Relaxed structures from a DFT study of the etch step (*N)(*O)2SiF + HF(g) → (*O)2SiF2 + *NH (HF breaking the Si-N back bond, with a neighbouring group of the surface as the proton's relay) on amorphous Si2N2O with 1.7 NH2, 3.4 OH and 3.4 NH per nm²

They can include metastable forms, forms that only their symmetry keeps from distorting, and reference structures, such as a clean host or a free molecule. Many lattices were held, and may come from another functional. Learned potentials proposed many of the starting structures, and made any amorphous part.

A slab (1 F, 22 H, 37 N, 18 O and 35 Si atoms), relaxed in r2SCAN+rVV10 with the first 43 atoms held:
113
Lattice="10.922 0 0 0.0679 10.7905 0 0 0 25" pbc="T T F"
H 0.708 9.594 6
H 10.115 7.177 6.79
N 0.896 10.101 6.853
H 7.609 5.787 6.981
H 4.85 7.588 7.139
H 3.106 3.447 7.18
H 0.412 4.178 7.151
H 6.426 8.573 7.28
H 3.903 5.499 7.486
H 7.761 3.693 7.649
O 9.733 1.228 7.785
H 4.053 0.94 7.923
N 7.094 8.241 7.956
Si 10.594 10.637 7.956
N 2.712 3.195 8.079
Si 4.576 6.609 8.206
Si 7.427 6.565 8.23
Si 10.137 7.73 8.165
N 9.49 9.339 8.226
N 7.232 0.273 8.261
Si 1.631 9.395 8.302
H 3.095 9.39 8.338
N 7.762 3.069 8.437
Si 1.142 3.917 8.402
H 6.286 0.528 8.525
Si 8.35 1.501 8.583
N 0.922 7.84 8.628
Si 3.59 1.934 8.909
Si 7.85 9.495 8.861
N 6.018 6.035 9.082
N 8.939 6.819 9.06
N 0.775 10.541 9.269
N 3.588 7.161 9.469
O 0.424 2.97 9.571
N 1.164 5.246 9.554
Si 1.85 6.815 9.665
O 4.874 2.335 9.835
O 2.588 1.441 10.069
Si 8.107 3.356 10.133
N 8.503 1.684 10.305
N 9.365 4.446 10.44
Si 9.002 6.091 10.548
Si 0.161 4.258 10.594
Si 1.457 0.44 10.608
N 7.652 9.656 10.613
Si 6.161 5.464 10.728
N 6.686 3.827 10.956
Si 3.834 7.177 11.189
Si 7.766 0.535 11.253
Si 5.567 2.563 11.29
O 10.338 6.604 11.29
N 2.103 7.257 11.347
O 2.451 10.036 11.27
N 7.522 6.307 11.384
O 4.793 5.888 11.498
N 0.429 1.042 11.883
N 6.265 1.104 11.963
O 4.392 8.375 12.141
Si 1.805 8.781 12.067
N 0.133 9.107 12.065
O 4.602 3.358 12.311
N 0.42 4.017 12.323
Si 7.959 9.213 12.328
Si 10.422 7.641 12.548
N 8.798 10.731 12.534
Si 10.466 10.611 12.674
Si 0.827 2.414 12.87
Si 7.996 6.414 13.026
N 8.823 7.913 12.969
N 2.448 2.225 13.325
N 6.638 9.341 13.432
Si 5.927 0.183 13.453
Si 3.666 3.376 13.601
Si 10.75 5.077 13.707
N 0.366 6.744 13.697
N 2.308 8.685 13.718
Si 3.986 8.979 13.662
N 8.987 5.161 13.755
N 4.314 10.69 13.759
O 3.17 4.822 14.108
O 10.902 2.142 14.269
N 6.858 6.443 14.276
O 10.728 10.462 14.299
Si 3.24 1.126 14.417
O 6.613 1.048 14.678
Si 6.448 8.096 14.714
Si 1.372 7.677 14.775
N 4.353 2.432 14.892
O 6.78 3.746 14.929
N 4.776 8.21 14.948
Si 7.728 5.075 14.987
Si 0.331 0.865 15.231
N 0.603 4.576 15.154
Si 5.994 2.39 15.339
H 4.244 7.47 15.405
N 2.015 0.68 15.522
H 0.327 3.686 15.542
Si 2.241 5.017 15.473
H 10.766 9.084 15.514
N 2.349 6.685 15.779
O 0.488 8.472 15.897
O 7.367 8.499 16.003
H 2.291 10.78 16.236
H 3.339 3.396 16.506
H 7.767 7.745 16.457
N 8.31 5.326 16.56
H 9.564 0.729 16.679
O 10.505 0.934 16.662
O 2.798 4.167 16.735
H 9.295 5.532 16.674
H 2.219 6.928 16.756
F 6.152 2.262 16.915
H 7.959 4.781 17.334

A slab (2 F, 23 H, 37 N, 18 O and 35 Si atoms), relaxed in r2SCAN+rVV10 with the first 43 atoms held:
115
Lattice="10.922 0 0 0.0679 10.7905 0 0 0 25" pbc="T T F"
H 0.708 9.594 6
H 10.115 7.177 6.79
N 0.896 10.101 6.853
H 7.609 5.787 6.981
H 4.85 7.588 7.139
H 3.106 3.447 7.18
H 0.412 4.178 7.151
H 6.426 8.573 7.28
H 3.903 5.499 7.486
H 7.761 3.693 7.649
O 9.733 1.228 7.785
H 4.053 0.94 7.923
N 7.094 8.241 7.956
Si 10.594 10.637 7.956
N 2.712 3.195 8.079
Si 4.576 6.609 8.206
Si 7.427 6.565 8.23
Si 10.137 7.73 8.165
N 9.49 9.339 8.226
N 7.232 0.273 8.261
Si 1.631 9.395 8.302
H 3.095 9.39 8.338
N 7.762 3.069 8.437
Si 1.142 3.917 8.402
H 6.286 0.528 8.525
Si 8.35 1.501 8.583
N 0.922 7.84 8.628
Si 3.59 1.934 8.909
Si 7.85 9.495 8.861
N 6.018 6.035 9.082
N 8.939 6.819 9.06
N 0.775 10.541 9.269
N 3.588 7.161 9.469
O 0.424 2.97 9.571
N 1.164 5.246 9.554
Si 1.85 6.815 9.665
O 4.874 2.335 9.835
O 2.588 1.441 10.069
Si 8.107 3.356 10.133
N 8.503 1.684 10.305
N 9.365 4.446 10.44
Si 9.002 6.091 10.548
Si 0.161 4.258 10.594
Si 1.46 0.436 10.607
N 7.657 9.653 10.61
Si 6.161 5.46 10.727
N 6.684 3.824 10.952
Si 3.832 7.164 11.186
Si 7.774 0.53 11.25
Si 5.577 2.553 11.292
O 10.339 6.603 11.289
N 2.102 7.247 11.348
O 2.454 10.025 11.257
N 7.52 6.305 11.384
O 4.782 5.864 11.492
N 0.444 1.039 11.887
N 6.269 1.093 11.949
O 4.396 8.361 12.133
Si 1.804 8.776 12.058
N 0.135 9.105 12.07
N 0.423 4.021 12.324
Si 7.96 9.213 12.325
O 4.65 3.317 12.373
Si 10.421 7.639 12.548
N 8.805 10.728 12.531
Si 10.471 10.613 12.683
Si 0.838 2.417 12.867
Si 7.992 6.417 13.028
N 8.824 7.912 12.964
N 2.462 2.234 13.339
Si 5.912 0.181 13.436
N 6.627 9.339 13.412
Si 3.697 3.363 13.643
Si 3.986 8.974 13.646
Si 10.733 5.07 13.709
N 0.361 6.737 13.7
N 2.309 8.677 13.708
N 4.295 10.688 13.715
N 8.972 5.159 13.763
O 3.204 4.801 14.182
O 10.904 2.154 14.254
N 6.859 6.473 14.277
O 10.732 10.472 14.305
Si 3.22 1.088 14.412
O 6.577 0.999 14.666
Si 6.447 8.119 14.711
Si 1.365 7.686 14.765
N 4.772 8.229 14.945
N 4.379 2.389 14.959
O 6.661 3.839 14.966
Si 7.699 5.099 15.005
Si 0.307 0.889 15.241
N 0.597 4.566 15.158
H 4.242 7.5 15.417
N 1.998 0.662 15.519
Si 2.209 5.034 15.488
H 10.759 9.094 15.535
Si 6.45 2.327 15.581
H 0.301 3.689 15.564
H 3.966 2.751 15.825
N 2.341 6.7 15.793
O 0.485 8.47 15.895
O 7.351 8.541 16
F 7.978 2.193 16.222
H 2.268 10.761 16.234
H 7.712 7.8 16.503
H 9.532 1.237 16.618
N 8.282 5.375 16.578
O 10.478 1.013 16.655
H 9.245 5.681 16.661
O 2.688 4.125 16.763
H 2.115 6.945 16.753
F 5.758 2.309 17.032
H 3.41 4.443 17.312
H 8.078 4.689 17.293

A slab (2 F, 23 H, 37 N, 18 O and 35 Si atoms), relaxed in r2SCAN+rVV10 with the first 43 atoms held:
115
Lattice="10.922 0 0 0.0679 10.7905 0 0 0 25" pbc="T T F"
H 0.708 9.594 6
H 10.115 7.177 6.79
N 0.896 10.101 6.853
H 7.609 5.787 6.981
H 4.85 7.588 7.139
H 3.106 3.447 7.18
H 0.412 4.178 7.151
H 6.426 8.573 7.28
H 3.903 5.499 7.486
H 7.761 3.693 7.649
O 9.733 1.228 7.785
H 4.053 0.94 7.923
N 7.094 8.241 7.956
Si 10.594 10.637 7.956
N 2.712 3.195 8.079
Si 4.576 6.609 8.206
Si 7.427 6.565 8.23
Si 10.137 7.73 8.165
N 9.49 9.339 8.226
N 7.232 0.273 8.261
Si 1.631 9.395 8.302
H 3.095 9.39 8.338
N 7.762 3.069 8.437
Si 1.142 3.917 8.402
H 6.286 0.528 8.525
Si 8.35 1.501 8.583
N 0.922 7.84 8.628
Si 3.59 1.934 8.909
Si 7.85 9.495 8.861
N 6.018 6.035 9.082
N 8.939 6.819 9.06
N 0.775 10.541 9.269
N 3.588 7.161 9.469
O 0.424 2.97 9.571
N 1.164 5.246 9.554
Si 1.85 6.815 9.665
O 4.874 2.335 9.835
O 2.588 1.441 10.069
Si 8.107 3.356 10.133
N 8.503 1.684 10.305
N 9.365 4.446 10.44
Si 9.002 6.091 10.548
Si 0.161 4.258 10.594
Si 1.455 0.443 10.608
N 7.656 9.656 10.615
Si 6.161 5.464 10.728
N 6.686 3.827 10.955
Si 3.835 7.178 11.187
Si 7.769 0.536 11.257
Si 5.566 2.563 11.292
O 10.341 6.61 11.282
N 2.103 7.259 11.347
O 2.45 10.039 11.272
N 7.523 6.308 11.384
O 4.794 5.89 11.498
N 0.428 1.042 11.883
N 6.267 1.105 11.965
O 4.39 8.378 12.139
Si 1.807 8.783 12.066
N 0.136 9.109 12.085
O 4.602 3.364 12.308
N 0.421 4.018 12.321
Si 7.96 9.212 12.33
Si 10.422 7.638 12.545
N 8.802 10.729 12.539
Si 10.468 10.618 12.688
Si 0.829 2.415 12.867
Si 7.995 6.411 13.027
N 8.825 7.909 12.971
N 2.449 2.223 13.316
N 6.639 9.338 13.433
Si 5.93 0.182 13.457
Si 3.665 3.377 13.6
Si 10.743 5.064 13.705
N 0.368 6.731 13.688
N 2.312 8.678 13.719
Si 3.992 8.979 13.662
N 8.985 5.156 13.753
N 4.315 10.688 13.752
O 3.158 4.82 14.113
O 10.89 2.158 14.26
N 6.856 6.437 14.274
O 10.745 10.487 14.316
Si 3.245 1.127 14.413
O 6.606 1.045 14.681
Si 1.382 7.653 14.747
Si 6.452 8.091 14.718
N 4.353 2.435 14.886
O 6.779 3.742 14.929
N 4.778 8.205 14.945
Si 7.725 5.068 14.988
Si 0.335 0.912 15.249
N 0.592 4.573 15.158
Si 5.994 2.386 15.346
H 10.79 9.146 15.336
H 4.253 7.464 15.403
N 2.024 0.693 15.517
Si 2.23 5.006 15.479
H 0.299 3.699 15.569
N 2.324 6.681 15.787
O 0.413 8.48 15.815
O 7.363 8.486 16.008
H 2.243 0.12 16.328
H 3.35 3.405 16.513
H 7.754 7.735 16.473
O 10.454 1.066 16.635
N 8.306 5.323 16.562
O 2.79 4.163 16.741
H 9.293 5.52 16.672
H 2.264 6.935 16.768
F 6.116 2.271 16.921
H 0.848 9.182 17.073
H 7.965 4.756 17.325
H 10.803 0.567 17.386
F 1.137 9.765 17.801

A slab (2 F, 23 H, 37 N, 18 O and 35 Si atoms), relaxed in r2SCAN+rVV10 with the first 43 atoms held:
115
Lattice="10.922 0 0 0.0679 10.7905 0 0 0 25" pbc="T T F"
H 0.708 9.594 6
H 10.115 7.177 6.79
N 0.896 10.101 6.853
H 7.609 5.787 6.981
H 4.85 7.588 7.139
H 3.106 3.447 7.18
H 0.412 4.178 7.151
H 6.426 8.573 7.28
H 3.903 5.499 7.486
H 7.761 3.693 7.649
O 9.733 1.228 7.785
H 4.053 0.94 7.923
N 7.094 8.241 7.956
Si 10.594 10.637 7.956
N 2.712 3.195 8.079
Si 4.576 6.609 8.206
Si 7.427 6.565 8.23
Si 10.137 7.73 8.165
N 9.49 9.339 8.226
N 7.232 0.273 8.261
Si 1.631 9.395 8.302
H 3.095 9.39 8.338
N 7.762 3.069 8.437
Si 1.142 3.917 8.402
H 6.286 0.528 8.525
Si 8.35 1.501 8.583
N 0.922 7.84 8.628
Si 3.59 1.934 8.909
Si 7.85 9.495 8.861
N 6.018 6.035 9.082
N 8.939 6.819 9.06
N 0.775 10.541 9.269
N 3.588 7.161 9.469
O 0.424 2.97 9.571
N 1.164 5.246 9.554
Si 1.85 6.815 9.665
O 4.874 2.335 9.835
O 2.588 1.441 10.069
Si 8.107 3.356 10.133
N 8.503 1.684 10.305
N 9.365 4.446 10.44
Si 9.002 6.091 10.548
Si 0.161 4.258 10.594
Si 1.457 0.442 10.607
N 7.655 9.657 10.614
Si 6.161 5.465 10.729
N 6.686 3.827 10.955
Si 3.835 7.179 11.189
Si 7.767 0.536 11.255
Si 5.565 2.564 11.292
O 10.34 6.607 11.283
N 2.103 7.258 11.347
O 2.452 10.038 11.269
N 7.523 6.308 11.385
O 4.795 5.89 11.498
N 0.43 1.041 11.883
N 6.264 1.104 11.964
O 4.387 8.379 12.142
Si 1.807 8.784 12.064
N 0.135 9.108 12.074
O 4.603 3.359 12.314
N 0.422 4.016 12.321
Si 7.96 9.212 12.328
Si 10.423 7.639 12.544
N 8.8 10.73 12.537
Si 10.467 10.615 12.678
Si 0.831 2.414 12.869
Si 7.997 6.412 13.027
N 8.825 7.911 12.969
N 2.45 2.22 13.326
N 6.638 9.341 13.43
Si 5.925 0.183 13.456
Si 3.666 3.372 13.606
Si 10.748 5.065 13.705
N 0.369 6.733 13.688
N 2.306 8.687 13.718
Si 3.987 8.981 13.667
N 8.988 5.157 13.755
N 4.311 10.691 13.764
O 3.164 4.815 14.115
O 10.894 2.148 14.261
N 6.86 6.441 14.276
O 10.737 10.473 14.308
Si 3.238 1.126 14.432
O 6.614 1.048 14.678
Si 1.382 7.655 14.749
Si 6.451 8.095 14.714
N 4.355 2.432 14.896
O 6.78 3.745 14.925
N 4.78 8.205 14.944
Si 7.728 5.072 14.989
Si 0.337 0.888 15.24
N 0.6 4.572 15.155
Si 5.995 2.389 15.342
H 4.253 7.472 15.413
H 10.797 9.142 15.397
N 2.014 0.703 15.541
Si 2.237 5.011 15.482
H 0.315 3.692 15.557
N 2.334 6.682 15.776
O 0.43 8.468 15.838
O 7.377 8.504 15.994
H 2.227 0.089 16.33
H 3.332 3.397 16.531
H 7.761 7.756 16.469
N 8.31 5.322 16.561
H 9.557 0.748 16.677
O 10.499 0.943 16.663
O 2.794 4.173 16.749
H 9.295 5.521 16.68
H 2.352 6.978 16.746
F 6.159 2.263 16.915
H 1.289 9.033 17.008
H 7.948 4.789 17.339
F 2.002 9.329 17.587

A slab (2 F, 23 H, 37 N, 18 O and 35 Si atoms), relaxed in r2SCAN+rVV10 with the first 43 atoms held:
115
Lattice="10.922 0 0 0.0679 10.7905 0 0 0 25" pbc="T T F"
H 0.708 9.594 6
H 10.115 7.177 6.79
N 0.896 10.101 6.853
H 7.609 5.787 6.981
H 4.85 7.588 7.139
H 3.106 3.447 7.18
H 0.412 4.178 7.151
H 6.426 8.573 7.28
H 3.903 5.499 7.486
H 7.761 3.693 7.649
O 9.733 1.228 7.785
H 4.053 0.94 7.923
N 7.094 8.241 7.956
Si 10.594 10.637 7.956
N 2.712 3.195 8.079
Si 4.576 6.609 8.206
Si 7.427 6.565 8.23
Si 10.137 7.73 8.165
N 9.49 9.339 8.226
N 7.232 0.273 8.261
Si 1.631 9.395 8.302
H 3.095 9.39 8.338
N 7.762 3.069 8.437
Si 1.142 3.917 8.402
H 6.286 0.528 8.525
Si 8.35 1.501 8.583
N 0.922 7.84 8.628
Si 3.59 1.934 8.909
Si 7.85 9.495 8.861
N 6.018 6.035 9.082
N 8.939 6.819 9.06
N 0.775 10.541 9.269
N 3.588 7.161 9.469
O 0.424 2.97 9.571
N 1.164 5.246 9.554
Si 1.85 6.815 9.665
O 4.874 2.335 9.835
O 2.588 1.441 10.069
Si 8.107 3.356 10.133
N 8.503 1.684 10.305
N 9.365 4.446 10.44
Si 9.002 6.091 10.548
Si 0.161 4.258 10.594
Si 1.456 0.441 10.607
N 7.655 9.657 10.611
Si 6.165 5.467 10.731
N 6.687 3.827 10.955
Si 3.832 7.173 11.189
Si 7.769 0.535 11.254
Si 5.57 2.564 11.286
O 10.338 6.606 11.289
N 2.102 7.256 11.347
O 2.451 10.037 11.269
N 7.526 6.306 11.394
O 4.794 5.886 11.498
N 0.425 1.04 11.881
N 6.265 1.106 11.964
O 4.388 8.368 12.146
Si 1.805 8.782 12.065
N 0.134 9.107 12.073
O 4.595 3.357 12.294
N 0.417 4.023 12.321
Si 7.958 9.208 12.323
N 8.795 10.728 12.538
Si 10.425 7.639 12.552
Si 10.463 10.612 12.681
Si 0.815 2.419 12.863
Si 8.006 6.414 13.041
N 8.827 7.915 12.972
N 2.438 2.229 13.312
Si 5.917 0.17 13.439
N 6.626 9.331 13.411
Si 3.659 3.377 13.579
Si 10.742 5.071 13.717
N 0.367 6.74 13.704
N 2.304 8.686 13.717
Si 3.98 8.974 13.663
N 4.303 10.686 13.745
N 8.988 5.161 13.774
O 3.168 4.834 14.07
O 10.884 2.15 14.254
N 6.872 6.454 14.292
O 10.722 10.47 14.31
Si 3.232 1.125 14.396
O 6.586 1.01 14.694
Si 6.44 8.086 14.711
O 6.783 3.71 14.813
Si 1.369 7.683 14.776
N 4.341 2.434 14.874
Si 7.707 5.05 14.999
N 4.772 8.222 14.96
N 0.637 4.551 15.14
Si 0.327 0.887 15.224
Si 5.991 2.394 15.305
Si 2.249 5.038 15.429
H 4.26 7.479 15.433
N 2.013 0.689 15.512
H 10.761 9.079 15.543
H 0.268 3.766 15.656
N 2.358 6.692 15.774
O 0.505 8.48 15.909
O 7.377 8.452 16.002
H 2.281 10.766 16.206
H 3.247 3.334 16.446
H 7.198 9.303 16.414
N 8.296 5.071 16.576
H 9.571 1.021 16.691
O 10.532 0.989 16.669
O 2.919 4.219 16.695
H 8.898 5.839 16.844
H 2.209 6.923 16.752
F 6.16 2.285 16.88
H 4.376 4.946 16.982
F 5.237 5.357 16.981
H 7.632 4.868 17.313

A slab (2 F, 23 H, 37 N, 18 O and 35 Si atoms), relaxed in r2SCAN+rVV10 with the first 43 atoms held:
115
Lattice="10.922 0 0 0.0679 10.7905 0 0 0 25" pbc="T T F"
H 0.708 9.594 6
H 10.115 7.177 6.79
N 0.896 10.101 6.853
H 7.609 5.787 6.981
H 4.85 7.588 7.139
H 3.106 3.447 7.18
H 0.412 4.178 7.151
H 6.426 8.573 7.28
H 3.903 5.499 7.486
H 7.761 3.693 7.649
O 9.733 1.228 7.785
H 4.053 0.94 7.923
N 7.094 8.241 7.956
Si 10.594 10.637 7.956
N 2.712 3.195 8.079
Si 4.576 6.609 8.206
Si 7.427 6.565 8.23
Si 10.137 7.73 8.165
N 9.49 9.339 8.226
N 7.232 0.273 8.261
Si 1.631 9.395 8.302
H 3.095 9.39 8.338
N 7.762 3.069 8.437
Si 1.142 3.917 8.402
H 6.286 0.528 8.525
Si 8.35 1.501 8.583
N 0.922 7.84 8.628
Si 3.59 1.934 8.909
Si 7.85 9.495 8.861
N 6.018 6.035 9.082
N 8.939 6.819 9.06
N 0.775 10.541 9.269
N 3.588 7.161 9.469
O 0.424 2.97 9.571
N 1.164 5.246 9.554
Si 1.85 6.815 9.665
O 4.874 2.335 9.835
O 2.588 1.441 10.069
Si 8.107 3.356 10.133
N 8.503 1.684 10.305
N 9.365 4.446 10.44
Si 9.002 6.091 10.548
Si 0.161 4.258 10.594
Si 1.456 0.441 10.607
N 7.652 9.656 10.613
Si 6.162 5.465 10.728
N 6.687 3.826 10.955
Si 3.834 7.177 11.19
Si 7.766 0.535 11.253
Si 5.571 2.561 11.286
O 10.337 6.601 11.294
N 2.102 7.255 11.348
O 2.449 10.037 11.269
N 7.524 6.305 11.384
O 4.793 5.888 11.496
N 0.425 1.041 11.881
N 6.264 1.104 11.963
O 4.387 8.373 12.148
Si 1.803 8.781 12.064
N 0.131 9.104 12.063
O 4.596 3.356 12.295
N 0.41 4.021 12.328
Si 7.953 9.213 12.33
N 8.796 10.731 12.537
Si 10.417 7.64 12.551
Si 10.463 10.609 12.671
Si 0.815 2.415 12.867
Si 7.991 6.413 13.029
N 8.818 7.913 12.97
N 2.438 2.232 13.318
N 6.632 9.343 13.431
Si 5.921 0.183 13.453
Si 3.659 3.382 13.579
Si 10.739 5.079 13.718
N 0.361 6.746 13.707
N 2.302 8.693 13.717
Si 3.982 8.981 13.667
N 8.981 5.17 13.783
N 4.304 10.696 13.752
O 3.161 4.84 14.061
N 6.827 6.442 14.249
O 10.893 2.144 14.269
O 10.732 10.46 14.295
Si 3.234 1.133 14.408
O 6.592 1.047 14.683
Si 6.442 8.092 14.716
Si 1.363 7.695 14.775
N 4.338 2.45 14.884
O 6.791 3.731 14.883
Si 7.687 5.092 14.997
N 4.773 8.228 14.959
Si 0.325 0.863 15.229
N 0.622 4.565 15.158
Si 5.986 2.403 15.331
Si 2.249 5.05 15.424
H 4.263 7.489 15.437
N 2.013 0.699 15.524
H 0.358 3.662 15.524
H 10.738 9.071 15.544
N 2.347 6.701 15.772
O 0.489 8.481 15.909
O 7.386 8.47 15.991
H 2.225 0.011 16.24
H 3.299 3.364 16.414
H 7.773 7.694 16.426
N 8.252 5.398 16.565
H 9.563 0.742 16.689
O 10.506 0.933 16.662
O 2.942 4.234 16.679
H 9.249 5.417 16.73
H 2.21 6.933 16.751
F 6.123 2.282 16.906
H 4.406 4.993 16.958
F 5.261 5.415 16.959
H 7.735 5.057 17.363

A slab (2 F, 23 H, 37 N, 18 O and 35 Si atoms), relaxed in r2SCAN+rVV10 with the first 43 atoms held:
115
Lattice="10.922 0 0 0.0679 10.7905 0 0 0 25" pbc="T T F"
H 0.708 9.594 6
H 10.115 7.177 6.79
N 0.896 10.101 6.853
H 7.608 5.787 6.981
H 4.85 7.588 7.139
H 3.106 3.447 7.18
H 0.412 4.178 7.15
H 6.426 8.573 7.28
H 3.903 5.499 7.486
H 7.761 3.693 7.649
O 9.733 1.228 7.785
H 4.053 0.94 7.923
N 7.094 8.241 7.956
Si 10.594 10.637 7.956
N 2.712 3.195 8.079
Si 4.576 6.609 8.206
Si 7.427 6.565 8.23
Si 10.137 7.73 8.165
N 9.49 9.339 8.226
N 7.232 0.273 8.261
Si 1.631 9.395 8.302
H 3.095 9.39 8.338
N 7.762 3.068 8.436
Si 1.142 3.917 8.402
H 6.286 0.528 8.525
Si 8.35 1.5 8.583
N 0.922 7.84 8.628
Si 3.59 1.934 8.909
Si 7.85 9.495 8.861
N 6.018 6.035 9.082
N 8.939 6.819 9.06
N 0.775 10.541 9.269
N 3.588 7.161 9.469
O 0.424 2.97 9.571
N 1.164 5.246 9.554
Si 1.85 6.815 9.665
O 4.874 2.335 9.835
O 2.588 1.441 10.069
Si 8.107 3.356 10.133
N 8.503 1.684 10.304
N 9.365 4.446 10.44
Si 9.002 6.091 10.548
Si 0.161 4.258 10.594
Si 1.461 0.435 10.606
N 7.657 9.653 10.609
Si 6.16 5.46 10.725
N 6.685 3.824 10.953
Si 7.771 0.53 11.248
Si 3.831 7.164 11.187
Si 5.576 2.553 11.293
O 10.338 6.603 11.292
N 2.1 7.247 11.349
O 2.454 10.024 11.26
N 7.518 6.306 11.379
O 4.783 5.866 11.492
N 0.447 1.039 11.889
N 6.265 1.09 11.946
O 4.391 8.357 12.14
Si 1.803 8.775 12.062
N 0.134 9.108 12.071
N 0.425 4.021 12.325
Si 7.957 9.213 12.324
O 4.649 3.318 12.372
Si 10.416 7.644 12.549
N 8.804 10.729 12.53
Si 10.469 10.615 12.683
Si 0.851 2.417 12.865
Si 7.984 6.418 13.022
N 8.818 7.913 12.964
N 2.47 2.233 13.35
Si 5.913 0.178 13.435
N 6.624 9.336 13.41
Si 3.711 3.358 13.653
Si 10.723 5.079 13.703
N 0.353 6.744 13.704
N 2.305 8.678 13.713
Si 3.983 8.972 13.653
N 4.297 10.685 13.728
N 8.964 5.16 13.757
O 3.21 4.79 14.199
O 10.919 2.153 14.256
N 6.843 6.467 14.262
O 10.73 10.473 14.307
Si 3.23 1.091 14.428
O 6.601 0.995 14.651
Si 6.445 8.113 14.709
Si 1.361 7.684 14.771
N 4.394 2.385 14.965
O 6.664 3.836 14.976
Si 7.691 5.103 15
N 4.771 8.227 14.953
Si 0.314 0.883 15.241
N 0.569 4.569 15.16
H 4.253 7.478 15.407
N 2.004 0.662 15.534
H 0.308 3.637 15.454
Si 2.196 5.018 15.484
H 10.753 9.089 15.542
Si 6.486 2.313 15.577
H 4.024 2.779 15.837
N 2.327 6.682 15.782
O 0.492 8.481 15.902
O 7.361 8.512 15.997
F 8.031 2.2 16.182
H 2.268 10.732 16.222
H 7.748 7.755 16.459
H 9.548 1.274 16.612
N 8.291 5.419 16.561
H 9.282 5.618 16.63
O 10.492 1.038 16.657
O 2.766 4.126 16.735
H 2.192 6.939 16.755
F 5.812 2.231 17.028
H 2.139 3.679 17.309
H 8.005 4.818 17.323
